Relaxed crystal structures

Ga8SbAs7 (F-43m), relaxed in r2SCAN+rVV10:
{"group": "F-43m", "cell": {"a": 11.413}, "sites": [["Ga", "16e", 0.1295, 0.1295, 0.1295], ["Ga", "16e", 0.6247, 0.6247, 0.6247], ["Sb", "4a", 0, 0, 0], ["As", "4b", 0.5, 0.5, 0.5], ["As", "24g", 0.4999, 0.25, 0.25]]}

In8SbP7 (F-43m), relaxed in r2SCAN+rVV10:
{"group": "F-43m", "cell": {"a": 11.932}, "sites": [["In", "16e", 0.1315, 0.1315, 0.1315], ["In", "16e", 0.6246, 0.6246, 0.6246], ["Sb", "4a", 0, 0, 0], ["P", "4b", 0.5, 0.5, 0.5], ["P", "24g", 0.5007, 0.25, 0.25]]}

In8BiAs7 (F-43m), relaxed in r2SCAN+rVV10:
{"group": "F-43m", "cell": {"a": 12.325}, "sites": [["In", "16e", 0.1311, 0.1311, 0.1311], ["In", "16e", 0.6246, 0.6246, 0.6246], ["Bi", "4a", 0, 0, 0], ["As", "4b", 0.5, 0.5, 0.5], ["As", "24g", 0.5008, 0.25, 0.25]]}

Ga8BiAs7 (F-43m), relaxed in r2SCAN+rVV10:
{"group": "F-43m", "cell": {"a": 11.462}, "sites": [["Ga", "16e", 0.1313, 0.1313, 0.1313], ["Ga", "16e", 0.6246, 0.6246, 0.6246], ["Bi", "4a", 0, 0, 0], ["As", "4b", 0.5, 0.5, 0.5], ["As", "24g", 0.5, 0.25, 0.25]]}

InBi (F-43m), relaxed in r2SCAN+rVV10:
{"group": "F-43m", "cell": {"a": 6.714}, "sites": [["In", "4c", 0.25, 0.25, 0.25], ["Bi", "4a", 0, 0, 0]]}

In8BiP7 (F-43m), relaxed in r2SCAN+rVV10:
{"group": "F-43m", "cell": {"a": 11.974}, "sites": [["In", "16e", 0.1331, 0.1331, 0.1331], ["In", "16e", 0.6245, 0.6245, 0.6245], ["Bi", "4a", 0, 0, 0], ["P", "4b", 0.5, 0.5, 0.5], ["P", "24g", 0.5009, 0.25, 0.25]]}
